Relaxed structures from a DFT study of the reaction SiHCl3(g) → SiHCl2* + Cl* (dissociative adsorption; the two halves go to the two atoms of one dimer) at whichever two nearby dimer atoms give the lowest path (bare Ge and bare Ge) on clean Ge(001)-2×1, strained by −3.0% in its plane

They can include metastable forms and reference structures, such as a clean host or a free molecule. Learned potentials proposed many of the starting structures, and made any amorphous part.

A slab (Cl3Ge112H35Si), relaxed in r2SCAN+rVV10 with the first 64 atoms held:
151
Lattice="15.5209 0 0 0 15.5209 0 0 0 27.5" pbc="T T F"
H 1.94 0.792 6
H 5.82 0.792 6
H 9.701 0.792 6
H 13.581 0.792 6
H 1.94 3.088 6
H 5.82 3.088 6
H 9.701 3.088 6
H 13.581 3.088 6
H 1.94 4.672 6
H 5.82 4.672 6
H 9.701 4.672 6
H 13.581 4.672 6
H 1.94 6.968 6
H 5.82 6.968 6
H 9.701 6.968 6
H 13.581 6.968 6
H 1.94 8.552 6
H 5.82 8.552 6
H 9.701 8.552 6
H 13.581 8.552 6
H 1.94 10.849 6
H 5.82 10.849 6
H 9.701 10.849 6
H 13.581 10.849 6
H 1.94 12.433 6
H 5.82 12.433 6
H 9.701 12.433 6
H 13.581 12.433 6
H 1.94 14.729 6
H 5.82 14.729 6
H 9.701 14.729 6
H 13.581 14.729 6
Ge 1.94 1.94 7.026
Ge 5.82 1.94 7.026
Ge 9.701 1.94 7.026
Ge 13.581 1.94 7.026
Ge 1.94 5.82 7.026
Ge 5.82 5.82 7.026
Ge 9.701 5.82 7.026
Ge 13.581 5.82 7.026
Ge 1.94 9.701 7.026
Ge 5.82 9.701 7.026
Ge 9.701 9.701 7.026
Ge 13.581 9.701 7.026
Ge 1.94 13.581 7.026
Ge 5.82 13.581 7.026
Ge 9.701 13.581 7.026
Ge 13.581 13.581 7.026
Ge 0 1.94 8.47
Ge 3.88 1.94 8.47
Ge 7.76 1.94 8.47
Ge 11.641 1.94 8.47
Ge 0 5.82 8.47
Ge 3.88 5.82 8.47
Ge 7.76 5.82 8.47
Ge 11.641 5.82 8.47
Ge 0 9.701 8.47
Ge 3.88 9.701 8.47
Ge 7.76 9.701 8.47
Ge 11.641 9.701 8.47
Ge 0 13.581 8.47
Ge 3.88 13.581 8.47
Ge 7.76 13.581 8.47
Ge 11.641 13.581 8.47
Ge 3.93 0.001 9.911
Ge 7.747 0.003 9.905
Ge 11.695 0 9.916
Ge 15.503 0.001 9.908
Ge 3.899 3.88 9.91
Ge 7.707 3.879 9.917
Ge 11.653 3.878 9.907
Ge 15.468 3.88 9.914
Ge 3.932 7.759 9.913
Ge 7.738 7.76 9.903
Ge 11.687 7.759 9.91
Ge 15.508 7.76 9.907
Ge 3.895 11.641 9.907
Ge 7.715 11.642 9.911
Ge 11.666 11.643 9.902
Ge 15.467 11.641 9.916
Ge 1.957 0 11.276
Ge 1.923 3.881 11.276
Ge 9.684 3.884 11.282
Ge 1.959 7.762 11.28
Ge 9.71 7.762 11.267
Ge 1.922 11.64 11.278
Ge 9.695 11.643 11.264
Ge 9.717 15.519 11.277
Ge 5.845 0.008 11.423
Ge 5.795 3.886 11.442
Ge 13.551 3.874 11.43
Ge 5.843 7.751 11.432
Ge 13.603 7.761 11.424
Ge 5.799 11.638 11.425
Ge 13.555 11.647 11.438
Ge 13.608 15.517 11.44
Ge 1.941 1.941 12.7
Ge 9.705 1.938 12.708
Ge 1.938 5.82 12.704
Ge 9.658 5.824 12.685
Ge 1.941 9.702 12.708
Ge 9.711 9.705 12.662
Ge 1.938 13.582 12.702
Ge 9.733 13.581 12.682
Ge 5.818 1.938 12.92
Ge 13.583 1.94 12.924
Ge 5.827 5.819 12.936
Ge 13.593 5.819 12.905
Ge 5.804 9.7 12.904
Ge 13.598 9.693 12.911
Ge 5.797 13.587 12.896
Ge 13.575 13.584 12.934
Ge 11.553 5.838 14.244
Ge 7.856 9.699 14.208
Ge 11.554 9.67 14.234
Ge 7.828 13.566 14.237
Ge 3.812 1.803 14.307
Ge 11.581 1.782 14.323
Ge 0.071 2.075 14.307
Ge 7.825 2.087 14.312
Ge 0.066 5.677 14.312
Ge 7.849 5.71 14.304
Ge 3.812 5.96 14.309
Ge 3.816 9.56 14.313
Ge 0.069 9.84 14.315
Ge 0.067 13.438 14.309
Ge 3.81 13.721 14.308
Ge 11.55 13.711 14.294
Ge 2.904 3.882 15.129
Ge 0.976 7.758 15.126
Ge 2.903 11.639 15.125
Ge 0.98 15.516 15.125
Ge 8.796 0.05 15.159
Ge 10.602 3.822 15.152
Ge 8.408 7.738 15.523
Ge 8.466 11.63 15.541
Ge 10.951 11.667 15.462
Ge 10.891 7.758 15.57
Ge 3.35 0.002 15.979
Ge 0.533 3.874 15.982
Ge 8.235 3.897 15.981
Ge 3.344 7.757 15.984
Ge 0.533 11.642 15.99
Ge 11.165 15.496 15.997
H 11.486 7.745 16.981
H 7.903 11.642 16.968
H 6.279 9.066 17.529
Cl 11.749 11.605 17.499
Si 7.396 8.099 17.636
Cl 6.61 6.375 18.426
Cl 8.765 8.896 18.939

A slab (Cl3Ge112H33Si), relaxed in r2SCAN+rVV10 with the first 64 atoms held:
149
Lattice="15.5209 0 0 0 15.5209 0 0 0 27.5" pbc="T T F"
H 1.94 0.792 6
H 5.82 0.792 6
H 9.701 0.792 6
H 13.581 0.792 6
H 1.94 3.088 6
H 5.82 3.088 6
H 9.701 3.088 6
H 13.581 3.088 6
H 1.94 4.672 6
H 5.82 4.672 6
H 9.701 4.672 6
H 13.581 4.672 6
H 1.94 6.968 6
H 5.82 6.968 6
H 9.701 6.968 6
H 13.581 6.968 6
H 1.94 8.552 6
H 5.82 8.552 6
H 9.701 8.552 6
H 13.581 8.552 6
H 1.94 10.849 6
H 5.82 10.849 6
H 9.701 10.849 6
H 13.581 10.849 6
H 1.94 12.433 6
H 5.82 12.433 6
H 9.701 12.433 6
H 13.581 12.433 6
H 1.94 14.729 6
H 5.82 14.729 6
H 9.701 14.729 6
H 13.581 14.729 6
Ge 1.94 1.94 7.026
Ge 5.82 1.94 7.026
Ge 9.701 1.94 7.026
Ge 13.581 1.94 7.026
Ge 1.94 5.82 7.026
Ge 5.82 5.82 7.026
Ge 9.701 5.82 7.026
Ge 13.581 5.82 7.026
Ge 1.94 9.701 7.026
Ge 5.82 9.701 7.026
Ge 9.701 9.701 7.026
Ge 13.581 9.701 7.026
Ge 1.94 13.581 7.026
Ge 5.82 13.581 7.026
Ge 9.701 13.581 7.026
Ge 13.581 13.581 7.026
Ge 0 1.94 8.47
Ge 3.88 1.94 8.47
Ge 7.76 1.94 8.47
Ge 11.641 1.94 8.47
Ge 0 5.82 8.47
Ge 3.88 5.82 8.47
Ge 7.76 5.82 8.47
Ge 11.641 5.82 8.47
Ge 0 9.701 8.47
Ge 3.88 9.701 8.47
Ge 7.76 9.701 8.47
Ge 11.641 9.701 8.47
Ge 0 13.581 8.47
Ge 3.88 13.581 8.47
Ge 7.76 13.581 8.47
Ge 11.641 13.581 8.47
Ge 3.931 0.001 9.911
Ge 7.747 0.003 9.905
Ge 11.694 -0.001 9.917
Ge 15.504 0.001 9.907
Ge 3.898 3.88 9.907
Ge 7.707 3.88 9.917
Ge 11.653 3.879 9.907
Ge 15.468 3.879 9.912
Ge 3.933 7.758 9.913
Ge 7.741 7.761 9.907
Ge 11.685 7.76 9.914
Ge 15.507 7.76 9.906
Ge 3.895 11.642 9.905
Ge 7.715 11.641 9.913
Ge 11.666 11.642 9.905
Ge 15.468 11.642 9.915
Ge 1.958 0 11.275
Ge 9.715 0 11.278
Ge 1.922 3.88 11.274
Ge 9.684 3.888 11.282
Ge 1.958 7.762 11.277
Ge 9.71 7.763 11.28
Ge 1.923 11.64 11.277
Ge 9.694 11.645 11.272
Ge 5.846 0.009 11.424
Ge 5.792 3.883 11.438
Ge 13.552 3.872 11.428
Ge 5.844 7.749 11.434
Ge 13.605 7.758 11.423
Ge 5.796 11.641 11.423
Ge 13.557 11.648 11.439
Ge 13.611 15.518 11.437
Ge 1.941 1.941 12.699
Ge 9.706 1.942 12.705
Ge 1.933 5.82 12.699
Ge 9.646 5.828 12.699
Ge 1.944 9.702 12.706
Ge 9.722 9.709 12.682
Ge 1.94 13.581 12.701
Ge 9.743 13.58 12.69
Ge 5.819 1.939 12.919
Ge 13.582 1.938 12.922
Ge 5.822 5.814 12.934
Ge 13.592 5.816 12.903
Ge 5.804 9.703 12.901
Ge 13.605 9.692 12.908
Ge 5.801 13.587 12.897
Ge 13.58 13.587 12.934
Ge 7.843 9.71 14.219
Ge 7.824 13.541 14.249
Ge 3.813 1.802 14.306
Ge 11.58 1.778 14.319
Ge 0.07 2.072 14.305
Ge 7.827 2.086 14.307
Ge 0.065 5.674 14.309
Ge 7.833 5.695 14.314
Ge 11.562 5.851 14.252
Ge 3.806 5.956 14.302
Ge 3.819 9.559 14.311
Ge 11.581 9.661 14.254
Ge 0.074 9.84 14.312
Ge 0.07 13.435 14.309
Ge 3.812 13.72 14.305
Ge 11.561 13.719 14.297
Ge 8.791 0.041 15.141
Ge 10.608 3.824 15.139
Ge 2.898 3.879 15.125
Ge 0.975 7.755 15.124
Ge 2.907 11.639 15.123
Ge 0.983 15.514 15.123
Ge 8.39 7.734 15.51
Ge 10.975 11.671 15.463
Ge 10.899 7.757 15.617
Ge 8.464 11.622 15.601
Ge 3.352 0 15.978
Ge 0.529 3.872 15.98
Ge 8.245 3.884 15.986
Ge 3.346 7.753 15.978
Ge 0.537 11.639 15.989
Ge 11.155 15.5 15.998
H 6.216 8.976 17.542
Cl 11.839 11.637 17.474
Si 7.45 8.161 17.641
Cl 6.961 6.447 18.657
Cl 8.803 9.252 18.736
